Relaxed structures: P63/mmc TlInS2(10-10) on I4/mmm BaO2(001)

1 cell of TlInS2(10-10) on 4 of BaO2(001), with [1-210] along [100]; the film is strained by +2.0% and −1.4% in the plane and +0.2% along its normal. The learned potential PET-MAD placed the film on the substrate, for up to three pairs of terminations. DFT then relaxed up to 6 Å on each side of the interface, with the rest of the substrate held and the rest of the film rigid, and the same atoms of each slab alone.

The interface (24 Ba, 14 In, 48 O, 28 S and 14 Tl atoms), relaxed in r2SCAN+rVV10:
128
Lattice="3.7904 0 0 0 15.1614 0 0 0 60.48" pbc="T T F"
O 3.787 3.781 7.86
O 3.787 7.572 7.86
O 3.787 11.362 7.86
O 3.787 15.152 7.86
Ba 1.89 1.881 8.619
Ba 1.89 5.672 8.619
Ba 1.89 9.462 8.619
Ba 1.89 13.252 8.619
O 3.784 3.783 9.354
O 3.784 7.573 9.354
O 3.784 11.364 9.354
O 3.784 15.154 9.354
O 1.892 1.896 11.257
O 1.892 5.687 11.257
O 1.892 9.477 11.257
O 1.892 13.268 11.257
Ba 3.787 3.784 11.999
Ba 3.787 7.574 11.999
Ba 3.787 11.365 11.999
Ba 3.787 15.155 11.999
O 1.895 1.895 12.736
O 1.895 5.686 12.736
O 1.895 9.476 12.736
O 1.895 13.266 12.736
O 0 0 14.653
O 0 3.79 14.653
O 0 7.581 14.653
O 0 11.371 14.653
Ba 1.895 1.895 15.397
Ba 1.895 5.686 15.397
Ba 1.895 9.476 15.397
Ba 1.895 13.266 15.397
O 0 0 16.142
O 0 3.79 16.142
O 0 7.581 16.142
O 0 11.371 16.142
O 1.895 1.895 18.059
O 1.895 5.686 18.059
O 1.895 9.476 18.059
O 1.895 13.266 18.059
Ba 0 0 18.804
Ba 0 3.79 18.804
Ba 0 7.581 18.804
Ba 0 11.371 18.804
O 1.895 1.895 19.549
O 1.895 5.686 19.549
O 1.895 9.476 19.549
O 1.895 13.266 19.549
O 0 0 21.465
O 0 3.79 21.465
O 0 7.581 21.465
O 0 11.371 21.465
Ba 1.896 1.868 22.188
Ba 1.896 5.703 22.191
Ba 1.896 9.48 22.224
Ba 1.896 13.276 22.237
O 0.001 3.802 22.931
O 0.001 11.373 22.949
O 0.001 0.005 22.951
O 0.001 7.569 22.95
O 1.898 1.887 24.819
O 1.899 5.624 24.874
O 1.897 9.477 24.893
O 1.897 13.302 24.924
Ba 0.003 3.726 25.433
Ba 0.002 11.391 25.618
Ba 0.002 0.018 25.738
Ba 0.002 7.612 25.683
O 1.898 1.976 26.301
O 1.897 5.674 26.352
O 1.897 9.494 26.383
O 1.897 13.264 26.415
Tl 1.903 4.381 28.509
S 0.008 1.52 28.989
S 0.009 6.758 28.97
In 1.904 0.482 30.319
In 1.905 7.762 30.382
Tl 0.009 3.913 31.307
S 0.01 9.323 31.316
S 0.01 14.051 31.298
Tl 1.905 11.695 32.28
S 1.905 1.826 32.522
S 1.905 6.334 32.499
In 0.01 0.238 33.567
In 0.011 7.877 33.565
Tl 1.905 4.068 34.653
S 1.907 9.307 34.663
S 1.905 13.992 34.665
S 0.011 1.724 35.776
S 0.01 6.413 35.778
Tl 0.01 11.649 35.786
In 1.907 0.278 36.889
In 1.905 7.859 36.888
Tl 0.01 4.068 37.988
S 0.011 9.307 37.998
S 0.01 13.992 38
S 1.906 1.724 39.112
S 1.905 6.413 39.113
Tl 1.905 11.649 39.121
In 0.011 0.278 40.224
In 0.01 7.859 40.223
Tl 1.905 4.068 41.323
S 1.907 9.307 41.333
S 1.905 13.992 41.335
S 0.011 1.724 42.447
S 0.01 6.413 42.448
Tl 0.01 11.649 42.456
In 1.907 0.278 43.559
In 1.905 7.859 43.558
Tl 0.01 4.068 44.658
S 0.011 9.307 44.668
S 0.01 13.992 44.67
S 1.906 1.724 45.782
S 1.905 6.413 45.783
Tl 1.905 11.649 45.791
In 0.012 0.301 46.874
In 0.013 7.84 46.873
S 1.908 9.414 47.845
S 1.905 13.885 47.848
Tl 1.916 4.07 48.319
Tl 0.014 11.654 49.11
S 0.01 1.548 49.245
S 0.012 6.593 49.246
In 1.91 8.228 50.07
In 1.908 15.076 50.072
S 0.016 9.416 51.367
S 0.012 13.886 51.366
Tl 1.913 11.656 52.614

The strained slab of P63/mmc TlInS2(10-10) alone (14 In, 28 S and 14 Tl atoms), relaxed in r2SCAN+rVV10:
56
Lattice="3.7904 0 0 0 15.1614 0 0 0 38.4" pbc="T T F"
Tl 1.912 4.063 6.897
S 0.012 1.814 8.055
S 0.012 6.311 8.053
In 1.907 0.621 9.344
In 1.908 7.505 9.341
S 0.013 9.143 10.172
S 0.012 14.143 10.174
Tl 0.014 4.063 10.342
Tl 1.91 11.641 11.123
S 1.908 1.826 11.568
S 1.908 6.302 11.566
In 0.012 0.25 12.548
In 0.013 7.876 12.548
Tl 1.907 4.063 13.629
S 1.908 9.302 13.639
S 1.907 13.987 13.641
S 0.013 1.719 14.753
S 0.012 6.408 14.754
Tl 0.012 11.644 14.762
In 1.908 0.273 15.865
In 1.907 7.854 15.864
Tl 0.012 4.063 16.964
S 0.013 9.302 16.974
S 0.012 13.987 16.976
S 1.908 1.719 18.088
S 1.907 6.408 18.089
Tl 1.907 11.644 18.097
In 0.013 0.273 19.2
In 0.011 7.854 19.199
Tl 1.907 4.063 20.299
S 1.908 9.302 20.309
S 1.907 13.987 20.311
S 0.013 1.719 21.423
S 0.012 6.408 21.425
Tl 0.012 11.644 21.432
In 1.908 0.273 22.535
In 1.907 7.854 22.534
Tl 0.012 4.063 23.634
S 0.013 9.302 23.644
S 0.012 13.987 23.647
S 1.908 1.719 24.758
S 1.907 6.408 24.76
Tl 1.907 11.644 24.767
In 0.014 7.835 25.849
In 0.014 0.296 25.85
S 1.91 9.409 26.821
S 1.906 13.88 26.824
Tl 1.918 4.065 27.295
Tl 0.015 11.649 28.087
S 0.012 1.543 28.221
S 0.014 6.588 28.222
In 1.912 8.223 29.046
In 1.909 15.07 29.048
S 0.018 9.411 30.343
S 0.013 13.881 30.342
Tl 1.914 11.651 31.59

The interface (24 Ba, 14 In, 48 O, 28 S and 14 Tl atoms), relaxed in r2SCAN+rVV10:
128
Lattice="3.7904 0 0 0 15.1614 0 0 0 60.48" pbc="T T F"
O 3.787 3.781 6.925
O 3.787 7.572 6.925
O 3.787 11.362 6.925
O 3.787 15.152 6.925
Ba 1.89 1.881 7.684
Ba 1.89 5.672 7.684
Ba 1.89 9.462 7.684
Ba 1.89 13.252 7.684
O 3.784 3.783 8.419
O 3.784 7.573 8.419
O 3.784 11.364 8.419
O 3.784 15.154 8.419
O 1.892 1.896 10.322
O 1.892 5.687 10.322
O 1.892 9.477 10.322
O 1.892 13.268 10.322
Ba 3.787 3.784 11.064
Ba 3.787 7.574 11.064
Ba 3.787 11.365 11.064
Ba 3.787 15.155 11.064
O 1.895 1.895 11.801
O 1.895 5.686 11.801
O 1.895 9.476 11.801
O 1.895 13.266 11.801
O 0 0 13.718
O 0 3.79 13.718
O 0 7.581 13.718
O 0 11.371 13.718
Ba 1.895 1.895 14.463
Ba 1.895 5.686 14.463
Ba 1.895 9.476 14.463
Ba 1.895 13.266 14.463
O 0 0 15.208
O 0 3.79 15.208
O 0 7.581 15.208
O 0 11.371 15.208
O 1.895 1.895 17.124
O 1.895 5.686 17.124
O 1.895 9.476 17.124
O 1.895 13.266 17.124
Ba 0 0 17.869
Ba 0 3.79 17.869
Ba 0 7.581 17.869
Ba 0 11.371 17.869
O 1.895 1.895 18.614
O 1.895 5.686 18.614
O 1.895 9.476 18.614
O 1.895 13.266 18.614
O 0 0 20.53
O 0 3.79 20.53
O 0 7.581 20.53
O 0 11.371 20.53
Ba 1.895 1.897 21.279
Ba 1.895 5.691 21.285
Ba 1.895 9.475 21.273
Ba 1.895 13.266 21.278
O 0 0.004 22.011
O 0 3.79 22.011
O 0 7.573 22.009
O 0 11.386 22.008
O 1.894 9.509 23.887
O 1.895 1.9 23.952
O 1.894 5.681 23.968
O 1.895 13.278 23.95
Ba 3.79 11.368 24.642
Ba 0 0.002 24.66
Ba 0 3.8 24.662
Ba 3.789 7.598 24.679
O 1.895 1.897 25.443
O 1.894 9.502 25.37
O 1.895 13.272 25.441
O 1.895 5.675 25.461
S 3.774 8.463 27.836
In 1.877 7.396 29.042
Tl 3.765 10.826 29.768
S 3.763 5.725 30.028
Tl 1.868 3.708 30.994
S 1.868 13.23 31.165
S 1.871 8.677 31.277
In 3.765 7.117 32.309
In 3.763 14.363 32.408
S 1.868 0.86 33.318
S 1.869 5.603 33.324
Tl 1.866 10.944 33.382
Tl 3.763 3.151 34.45
S 3.763 8.504 34.53
S 3.761 13.124 34.641
In 1.868 7.071 35.63
In 1.866 14.652 35.629
S 3.763 0.938 36.739
S 3.762 5.623 36.741
Tl 3.762 10.861 36.729
Tl 1.867 3.281 37.862
S 1.867 8.517 37.853
S 1.867 13.206 37.854
In 3.763 7.071 38.965
In 3.762 14.652 38.964
S 1.868 0.938 40.074
S 1.866 5.623 40.076
Tl 1.867 10.861 40.064
Tl 3.762 3.281 41.197
S 3.763 8.517 41.188
S 3.762 13.206 41.19
In 1.868 7.071 42.3
In 1.866 14.652 42.299
S 3.763 0.938 43.409
S 3.762 5.623 43.412
Tl 3.762 10.861 43.399
Tl 1.867 3.281 44.532
S 1.867 8.517 44.523
S 1.867 13.206 44.525
In 3.763 7.071 45.635
In 3.762 14.652 45.634
S 1.868 0.938 46.744
S 1.866 5.623 46.747
Tl 1.867 10.861 46.734
S 3.76 8.549 47.914
S 3.762 13.215 47.943
Tl 3.764 3.493 48.014
In 1.871 6.944 48.919
In 1.869 14.741 48.967
S 3.766 1.135 50.018
S 3.766 5.837 50.181
Tl 3.765 11.275 50.274
S 1.866 13.355 51.21
Tl 1.871 3.223 51.645
In 3.769 15.02 52.238
S 1.875 0.845 53.514

The strained slab of P63/mmc TlInS2(10-10) alone (14 In, 28 S and 14 Tl atoms), relaxed in r2SCAN+rVV10:
56
Lattice="3.7904 0 0 0 15.1614 0 0 0 40.32" pbc="T T F"
S 3.766 8.441 7.306
In 1.87 7.441 8.561
Tl 3.762 10.734 9.256
S 3.757 5.763 9.576
Tl 1.863 3.745 10.535
S 1.863 13.236 10.693
S 1.864 8.71 10.794
In 3.759 7.138 11.843
In 3.758 14.36 11.936
S 1.862 0.866 12.857
S 1.863 5.626 12.859
Tl 1.862 10.975 12.882
Tl 3.758 3.143 13.972
S 3.758 8.521 14.061
S 3.757 13.134 14.179
In 1.863 7.084 15.164
In 1.861 14.665 15.164
S 3.758 0.951 16.273
S 3.757 5.637 16.276
Tl 3.757 10.874 16.264
Tl 1.861 3.294 17.396
S 1.862 8.53 17.387
S 1.862 13.22 17.389
In 3.758 7.084 18.5
In 3.756 14.665 18.499
S 1.863 0.951 19.609
S 1.861 5.637 19.611
Tl 1.862 10.874 19.599
Tl 3.757 3.294 20.732
S 3.758 8.53 20.722
S 3.757 13.22 20.724
In 1.863 7.084 21.835
In 1.861 14.665 21.834
S 3.758 0.951 22.944
S 3.757 5.637 22.946
Tl 3.757 10.874 22.934
Tl 1.861 3.294 24.067
S 1.862 8.53 24.058
S 1.862 13.22 24.059
In 3.758 7.084 25.17
In 3.756 14.665 25.169
S 1.863 0.951 26.279
S 1.861 5.637 26.281
Tl 1.862 10.874 26.269
S 3.755 8.562 27.449
Tl 3.759 3.506 27.548
S 3.757 13.228 27.477
In 1.866 6.958 28.454
In 1.864 14.754 28.502
S 3.761 1.148 29.552
S 3.761 5.85 29.716
Tl 3.76 11.288 29.808
S 1.861 13.368 30.745
Tl 1.866 3.237 31.179
In 3.764 15.033 31.773
S 1.87 0.858 33.049
